Relaxed structures from a DFT study of O on As's site at the Ga core of the 30° Shockley partial in GaAs (F-43m)

They can include metastable forms and reference structures, such as a clean host or a free molecule. Learned potentials proposed many of the starting structures, and made any amorphous part.

The defect in the dipole's cell (As287Ga288O, net moment 1 μB), relaxed in r2SCAN:
576
Lattice="21.4436 -19.6645 0.9696 20.3312 19.6645 -0.8532 0 0 16.0337" pbc="T T T"
As 12.49 9.406 -0.355
Ga 28.73 10.218 -0.294
As 17.197 6.129 -0.187
As 24.162 6.116 -0.16
Ga 19.516 6.94 -0.156
Ga 26.47 6.926 -0.216
As 19.488 9.394 -0.169
As 26.434 9.378 -0.216
Ga 14.823 10.219 -0.238
Ga 21.806 10.207 -0.163
As 14.844 12.685 -0.218
Ga 24.117 13.477 -0.155
Ga 17.265 3.676 -0.122
As 21.805 12.662 -0.129
Ga 17.177 13.493 -0.143
As 24.134 15.93 -0.081
As 17.23 15.951 -0.067
Ga 15.223 0.406 0.044
Ga 19.561 16.78 -0.033
As 12.974 -0.463 0.114
Ga 12.995 -2.923 0.277
Ga 26.844 -2.891 0.272
As 29.297 -6.942 0.426
Ga 10.738 -6.307 0.464
Ga 31.627 -6.102 0.533
As 10.762 -3.899 0.47
As 31.674 -3.623 0.504
As 8.399 -7.014 0.593
Ga 6.102 -2.904 0.723
Ga 34.016 -2.81 0.878
As 6.129 -0.432 0.88
Ga 3.888 0.437 0.962
As 41.135 -0.417 1.071
Ga 38.833 0.416 1.106
As 4.213 2.88 1.203
As 34.135 -0.366 1.259
Ga 6.582 3.675 1.279
As 6.634 6.137 1.376
Ga 34.467 3.749 1.497
As 34.522 6.188 1.53
Ga 8.98 6.921 1.56
Ga 11.329 10.236 1.632
As 11.429 2.804 1.678
As 32.17 2.996 1.673
As 13.689 6.126 1.722
Ga 29.9 6.997 1.671
As 29.892 9.433 1.692
As 9.582 -0.625 1.771
Ga 27.712 3.589 1.783
Ga 13.747 3.666 1.795
As 27.64 6.07 1.755
Ga 16.017 6.942 1.802
Ga 22.997 6.935 1.843
As 15.998 9.401 1.778
As 22.965 9.388 1.836
Ga 18.324 10.213 1.832
Ga 25.276 10.201 1.794
As 25.267 12.652 1.83
As 25.396 2.838 1.898
As 18.445 2.855 1.906
Ga 20.754 3.669 1.914
As 20.685 6.123 1.856
As 18.335 12.671 1.863
Ga 20.656 13.488 1.884
Ga 23.016 16.774 1.949
As 23.254 -0.427 2.05
Ga 11.777 0.386 2.049
Ga 25.559 0.391 2.012
As 20.698 15.945 1.961
As 30.072 -0.467 2.069
As 16.317 -0.418 2.093
Ga 18.611 0.406 2.056
As 18.699 -16.792 2.189
Ga 21.021 -15.962 2.165
As 21.095 -13.507 2.246
As 21.05 -3.688 2.198
Ga 16.425 -2.872 2.21
Ga 23.359 -2.877 2.208
Ga 16.494 -12.668 2.306
Ga 23.419 -12.69 2.263
As 16.503 -10.22 2.331
As 23.446 -10.233 2.293
Ga 18.813 -9.407 2.29
Ga 25.772 -9.424 2.344
As 18.795 -6.955 2.274
As 25.767 -6.967 2.321
Ga 14.168 -6.163 2.341
Ga 21.107 -6.141 2.262
As 14.134 -3.711 2.292
As 28.058 -3.698 2.316
Ga 28.091 -6.152 2.403
Ga 9.565 -3.015 2.405
Ga 30.39 -2.871 2.417
Ga 32.177 0.66 2.384
As 30.448 -10.266 2.493
Ga 11.882 -9.45 2.455
As 11.876 -7.014 2.481
As 32.798 -6.952 2.566
Ga 7.241 -6.199 2.614
As 7.253 -3.756 2.673
Ga 35.137 -6.161 2.758
As 35.201 -3.702 2.845
Ga 7.483 0.399 2.775
Ga 37.55 -2.893 2.931
As 2.791 -0.424 2.956
Ga 0.509 0.42 3.001
As 37.774 -0.439 3.131
Ga 35.504 0.377 3.204
As 7.796 2.818 3.271
As 35.61 2.86 3.443
Ga 10.177 3.582 3.611
As 10.161 6.068 3.594
Ga 33.379 7.001 3.552
Ga 31.084 3.852 3.689
As 31.052 6.265 3.675
Ga 12.493 6.92 3.704
As 12.496 9.395 3.661
Ga 28.737 10.233 3.713
As 14.939 2.854 3.843
As 28.848 2.851 3.824
As 17.194 6.128 3.824
As 24.166 6.119 3.843
Ga 26.476 6.923 3.764
As 19.489 9.397 3.84
As 26.441 9.381 3.778
Ga 14.828 10.208 3.776
Ga 21.807 10.213 3.844
As 14.852 12.67 3.802
As 21.929 2.85 3.928
Ga 17.26 3.671 3.89
Ga 24.23 3.666 3.897
Ga 19.514 6.94 3.853
As 21.813 12.67 3.879
Ga 17.183 13.481 3.877
Ga 24.129 13.492 3.85
As 24.171 15.949 3.924
Ga 22.081 0.401 4.044
Ga 28.909 0.382 4.024
As 17.239 15.937 3.963
Ga 19.567 16.77 3.989
As 12.802 -0.439 4.135
As 19.785 -0.417 4.067
As 26.637 -0.433 4.08
Ga 15.106 0.406 4.066
As 22.169 -16.785 4.16
Ga 17.571 -15.958 4.217
Ga 24.506 -15.96 4.183
As 17.585 -3.687 4.22
As 24.536 -3.698 4.236
Ga 19.886 -2.868 4.191
As 17.638 -13.502 4.291
As 24.579 -13.504 4.269
Ga 19.95 -12.683 4.261
Ga 26.915 -12.698 4.341
As 19.967 -10.227 4.291
Ga 15.353 -9.405 4.346
Ga 22.284 -9.414 4.294
As 15.333 -6.959 4.338
As 22.269 -6.959 4.278
Ga 24.588 -6.151 4.308
Ga 17.637 -6.138 4.279
Ga 12.954 -2.89 4.282
Ga 26.851 -2.878 4.275
As 13.052 -10.233 4.435
As 26.949 -10.235 4.361
As 29.299 -6.95 4.428
Ga 29.284 -9.425 4.473
Ga 10.691 -6.155 4.47
Ga 31.631 -6.099 4.534
As 10.659 -3.695 4.474
As 31.672 -3.618 4.464
As 8.393 -6.989 4.603
Ga 6.163 -2.898 4.727
Ga 34.05 -2.86 4.849
As 6.357 -0.433 4.827
Ga 4.041 0.409 4.933
Ga 32.269 0.671 4.866
As 41.161 -0.43 5.117
As 34.384 -0.436 5.23
Ga 38.891 0.419 5.168
As 4.234 2.867 5.204
Ga 6.597 3.657 5.276
As 6.643 6.124 5.374
Ga 34.518 3.771 5.464
As 34.542 6.205 5.532
As 32.238 2.992 5.641
Ga 8.986 6.914 5.566
Ga 11.327 10.236 5.641
As 11.401 2.798 5.696
As 13.682 6.121 5.741
Ga 29.902 7.023 5.696
As 29.894 9.454 5.71
Ga 13.728 3.655 5.814
Ga 27.667 3.7 5.792
As 27.62 6.149 5.781
Ga 16.012 6.937 5.815
Ga 22.998 6.935 5.848
As 15.998 9.397 5.795
As 22.964 9.388 5.841
Ga 18.325 10.209 5.845
Ga 25.274 10.202 5.792
As 25.264 12.651 5.837
As 18.445 2.856 5.915
As 25.382 2.858 5.915
Ga 20.754 3.669 5.922
As 20.687 6.122 5.863
As 18.339 12.667 5.881
Ga 20.662 13.488 5.896
As 30.271 -0.356 5.957
As 20.712 15.945 5.977
Ga 23.034 16.78 5.956
As 16.317 -0.415 6.071
As 23.209 -0.423 6.088
Ga 11.603 0.371 6.13
Ga 18.613 0.407 6.054
Ga 25.49 0.408 6.06
As 18.717 -16.784 6.203
Ga 21.034 -15.956 6.181
As 21.05 -3.685 6.213
Ga 16.413 -2.867 6.212
Ga 23.361 -2.874 6.219
As 21.104 -13.501 6.257
Ga 16.512 -12.656 6.31
Ga 23.425 -12.681 6.274
As 16.51 -10.209 6.343
As 23.453 -10.224 6.302
Ga 18.819 -9.399 6.301
As 25.78 -6.953 6.326
As 18.795 -6.948 6.289
Ga 14.165 -6.147 6.342
Ga 21.106 -6.137 6.275
As 14.12 -3.697 6.286
As 28.081 -3.668 6.309
Ga 11.881 -9.425 6.439
Ga 25.78 -9.413 6.352
As 11.868 -6.989 6.442
Ga 28.108 -6.133 6.4
Ga 30.398 -2.793 6.356
As 30.449 -10.272 6.502
As 32.794 -6.954 6.573
Ga 7.237 -6.197 6.634
Ga 9.535 -2.967 6.562
As 7.239 -3.76 6.713
Ga 35.135 -6.175 6.772
As 35.191 -3.716 6.857
Ga 37.538 -2.895 6.948
As 2.847 -0.418 6.932
Ga 7.398 0.403 6.93
As 9.574 -0.601 7.032
Ga 0.553 0.417 7.01
As 37.758 -0.435 7.168
Ga 35.508 0.452 7.214
As 7.762 2.835 7.298
As 35.62 2.902 7.446
Ga 10.153 3.581 7.627
Ga 31.078 3.78 7.648
As 10.156 6.07 7.609
Ga 33.385 7.014 7.552
As 31.077 6.216 7.67
Ga 12.484 6.933 7.719
As 12.486 9.415 7.681
Ga 28.732 10.236 7.731
As 28.819 2.91 7.804
As 17.198 6.129 7.834
Ga 26.451 6.969 7.784
As 26.428 9.41 7.793
Ga 14.825 10.213 7.79
As 14.845 12.676 7.822
Ga 28.99 0.469 7.862
As 14.947 2.846 7.851
As 21.92 2.852 7.944
Ga 17.258 3.675 7.899
Ga 24.217 3.674 7.911
As 24.157 6.126 7.858
Ga 19.518 6.939 7.862
As 19.492 9.394 7.851
Ga 21.809 10.209 7.853
As 21.811 12.664 7.89
Ga 17.178 13.487 7.889
Ga 24.125 13.481 7.862
As 24.155 15.936 7.939
As 26.72 -0.408 8.05
As 17.234 15.946 7.981
Ga 19.569 16.776 8.001
As 12.906 -0.434 8.117
As 19.765 -0.411 8.096
Ga 15.17 0.397 8.07
Ga 22.074 0.403 8.092
As 22.18 -16.787 8.173
Ga 24.518 -15.965 8.189
Ga 17.596 -15.95 8.232
As 17.574 -3.677 8.23
As 24.557 -3.681 8.241
Ga 19.882 -2.862 8.205
As 17.647 -13.495 8.3
As 24.584 -13.506 8.273
Ga 19.959 -12.677 8.271
Ga 26.923 -12.705 8.343
As 19.976 -10.221 8.3
Ga 22.293 -9.405 8.303
As 15.321 -6.948 8.348
As 22.282 -6.95 8.284
Ga 17.629 -6.129 8.291
Ga 24.601 -6.137 8.312
Ga 12.957 -2.888 8.293
Ga 26.875 -2.859 8.272
As 13.038 -10.208 8.44
As 26.95 -10.237 8.367
Ga 15.347 -9.397 8.355
As 29.294 -6.945 8.434
As 31.636 -3.61 8.442
Ga 29.282 -9.422 8.478
Ga 10.731 -6.25 8.487
Ga 31.621 -6.094 8.536
As 10.721 -3.844 8.492
As 8.4 -6.997 8.615
Ga 6.124 -2.875 8.745
Ga 33.995 -2.893 8.842
As 6.202 -0.41 8.915
Ga 3.945 0.421 8.983
As 41.162 -0.422 9.134
As 34.279 -0.433 9.151
Ga 38.863 0.414 9.207
As 4.22 2.875 9.224
Ga 6.586 3.671 9.294
As 6.638 6.136 9.393
Ga 32.205 0.666 9.508
Ga 34.53 3.767 9.483
As 34.538 6.203 9.535
Ga 8.984 6.922 9.577
As 11.416 2.794 9.701
As 32.213 3.046 9.686
As 13.687 6.123 9.743
Ga 29.919 6.997 9.695
As 29.902 9.435 9.713
Ga 11.315 10.273 9.661
Ga 13.73 3.66 9.813
Ga 27.648 3.749 9.787
As 27.618 6.182 9.779
Ga 16.014 6.94 9.823
As 15.999 9.4 9.804
Ga 25.273 10.203 9.818
As 9.511 -0.609 9.947
As 30.118 -0.405 9.892
As 18.439 2.855 9.927
As 25.391 2.862 9.918
Ga 20.75 3.67 9.938
As 20.684 6.122 9.876
Ga 22.995 6.938 9.864
As 22.964 9.389 9.855
Ga 18.325 10.21 9.853
As 18.338 12.668 9.89
As 25.267 12.652 9.851
Ga 20.66 13.486 9.905
As 20.707 15.941 9.99
Ga 23.028 16.774 9.97
As 16.284 -0.414 10.121
As 23.311 -0.404 10.099
Ga 11.698 0.364 10.096
Ga 18.585 0.405 10.086
Ga 25.639 0.418 10.095
As 18.711 -16.789 10.227
Ga 21.035 -15.961 10.195
As 21.074 -3.674 10.216
Ga 16.406 -2.865 10.231
Ga 23.39 -2.856 10.231
As 21.102 -13.504 10.269
Ga 16.512 -12.658 10.317
Ga 23.427 -12.685 10.282
As 16.512 -10.211 10.345
As 23.454 -10.225 10.311
Ga 18.822 -9.396 10.306
As 18.806 -6.944 10.291
As 25.779 -6.949 10.333
Ga 21.119 -6.127 10.281
As 14.111 -3.692 10.307
As 28.074 -3.663 10.322
Ga 25.78 -9.411 10.358
Ga 14.158 -6.143 10.361
Ga 28.103 -6.127 10.408
Ga 30.399 -2.833 10.38
As 30.446 -10.259 10.513
Ga 11.882 -9.426 10.474
As 11.865 -6.988 10.502
Ga 9.548 -2.96 10.474
As 32.764 -6.897 10.607
Ga 7.238 -6.192 10.635
As 7.251 -3.756 10.701
Ga 35.116 -6.147 10.784
As 35.149 -3.685 10.874
Ga 7.521 0.394 10.904
Ga 37.504 -2.885 10.955
As 2.818 -0.424 10.985
Ga 0.531 0.415 11.047
As 37.609 -0.419 11.179
Ga 35.292 0.429 11.297
As 7.779 2.833 11.304
As 35.575 2.881 11.481
Ga 10.157 3.579 11.622
As 10.161 6.069 11.615
Ga 33.392 6.996 11.567
As 31.084 6.225 11.689
Ga 12.488 6.927 11.719
As 12.491 9.407 11.676
Ga 28.741 10.228 11.733
As 28.797 2.965 11.771
Ga 31.061 3.803 11.777
As 17.191 6.123 11.842
Ga 26.469 6.942 11.817
As 26.438 9.393 11.812
Ga 14.822 10.222 11.795
As 14.838 12.689 11.824
As 14.93 2.846 11.859
As 21.932 2.852 11.949
Ga 17.252 3.667 11.909
Ga 24.231 3.675 11.922
As 24.164 6.125 11.867
Ga 19.512 6.937 11.873
As 19.49 9.392 11.859
Ga 21.807 10.209 11.864
As 21.814 12.664 11.898
Ga 17.172 13.492 11.892
Ga 24.13 13.485 11.872
As 24.171 15.942 11.948
Ga 29.255 0.583 11.954
As 17.216 15.95 11.979
Ga 19.549 16.775 12.001
As 19.796 -0.416 12.08
As 26.917 -0.355 12.116
Ga 15.072 0.398 12.105
Ga 22.096 0.401 12.068
As 22.177 -16.787 12.189
Ga 17.566 -15.962 12.249
Ga 24.512 -15.958 12.201
As 17.589 -3.688 12.229
Ga 19.891 -2.867 12.204
As 12.756 -0.437 12.197
As 17.63 -13.505 12.312
As 24.583 -13.5 12.288
Ga 19.948 -12.68 12.28
As 19.973 -10.222 12.308
Ga 22.294 -9.399 12.311
As 15.335 -6.96 12.348
As 22.293 -6.94 12.293
Ga 17.639 -6.138 12.294
Ga 24.618 -6.117 12.326
As 24.595 -3.655 12.255
Ga 12.943 -2.884 12.313
Ga 26.923 -2.811 12.307
Ga 26.918 -12.689 12.355
As 13.056 -10.238 12.444
As 26.951 -10.223 12.377
Ga 15.355 -9.407 12.361
As 29.289 -6.927 12.446
Ga 29.284 -9.409 12.49
Ga 10.687 -6.152 12.509
As 10.649 -3.691 12.527
As 31.579 -3.473 12.544
As 8.392 -6.995 12.62
Ga 31.584 -6.005 12.579
Ga 6.16 -2.904 12.747
Ga 33.971 -2.793 12.864
As 6.335 -0.439 12.896
Ga 4.035 0.413 12.978
As 41.094 -0.422 13.127
As 33.849 -0.347 13.195
Ga 38.793 0.411 13.195
As 4.235 2.872 13.225
Ga 6.589 3.679 13.291
Ga 31.292 0.364 13.419
As 6.64 6.141 13.395
Ga 34.414 3.691 13.513
As 34.494 6.146 13.554
Ga 8.985 6.924 13.579
Ga 11.323 10.257 13.649
As 11.382 2.779 13.723
As 32.127 2.802 13.719
Ga 29.913 6.993 13.713
As 29.897 9.429 13.72
Ga 13.72 3.64 13.827
Ga 27.686 3.652 13.843
As 13.676 6.108 13.752
As 27.633 6.114 13.81
Ga 16.006 6.932 13.829
As 15.994 9.394 13.806
Ga 25.274 10.195 13.826
As 25.391 2.847 13.93
As 18.448 2.854 13.929
Ga 20.757 3.669 13.94
As 20.686 6.121 13.882
Ga 22.997 6.934 13.872
As 22.963 9.385 13.863
Ga 18.321 10.208 13.858
As 25.261 12.643 13.863
As 18.335 12.666 13.889
Ga 20.657 13.486 13.908
Ga 25.585 0.397 14.043
As 20.702 15.942 13.983
Ga 23.02 16.777 13.966
As 16.329 -0.424 14.076
As 23.274 -0.42 14.082
Ga 18.619 0.405 14.059
As 18.698 -16.793 14.232
Ga 21.022 -15.956 14.199
As 21.061 -3.686 14.221
Ga 16.423 -2.876 14.225
Ga 23.374 -2.871 14.227
As 21.098 -13.499 14.275
Ga 16.474 -12.693 14.331
Ga 23.424 -12.674 14.289
As 23.46 -10.213 14.318
Ga 18.807 -9.414 14.316
As 18.796 -6.959 14.3
As 25.803 -6.923 14.348
Ga 21.109 -6.141 14.287
As 14.132 -3.714 14.293
Ga 11.625 0.369 14.257
As 16.495 -10.237 14.356
Ga 25.79 -9.392 14.369
Ga 14.171 -6.164 14.357
Ga 28.138 -6.086 14.429
As 28.129 -3.599 14.36
As 30.448 -10.26 14.517
Ga 11.885 -9.452 14.455
As 11.878 -7.018 14.454
As 32.779 -6.923 14.58
Ga 7.234 -6.214 14.649
Ga 9.53 -3.013 14.634
Ga 30.434 -2.641 14.595
As 7.228 -3.776 14.735
Ga 35.115 -6.124 14.785
O 30.399 -0.718 14.821
As 35.145 -3.656 14.871
As 2.813 -0.419 14.942
Ga 37.496 -2.868 14.954
Ga 0.526 0.418 15.002
Ga 7.335 0.424 14.985
As 37.545 -0.401 15.152
Ga 35.198 0.447 15.224
As 9.513 -0.619 15.262
As 7.753 2.846 15.315
As 35.557 2.885 15.486
Ga 10.149 3.591 15.645
As 10.153 6.075 15.624
Ga 33.364 6.984 15.579
Ga 31.057 3.747 15.692
As 31.057 6.186 15.698
Ga 12.486 6.927 15.726
As 28.866 2.704 15.789
As 14.953 2.847 15.864
Ga 24.228 3.664 15.928
Ga 29.129 0.189 15.979
As 21.927 2.848 15.956
As 26.753 -0.452 16.053
As 19.774 -0.417 16.089
Ga 22.079 0.397 16.068
As 22.175 -16.787 16.184
Ga 17.545 -15.965 16.246
Ga 24.51 -15.958 16.199
As 17.581 -3.689 16.24
Ga 19.885 -2.868 16.211
As 17.622 -13.509 16.319
As 24.58 -13.501 16.289
Ga 19.939 -12.687 16.286
As 19.965 -10.232 16.315
Ga 22.283 -9.415 16.319
As 22.273 -6.961 16.3
Ga 24.593 -6.152 16.332
Ga 17.631 -6.142 16.303
As 24.534 -3.702 16.261
Ga 26.917 -12.698 16.361
As 26.949 -10.232 16.385
Ga 15.341 -9.417 16.37
As 15.325 -6.967 16.36
As 13.034 -10.236 16.456
Ga 29.282 -9.419 16.495
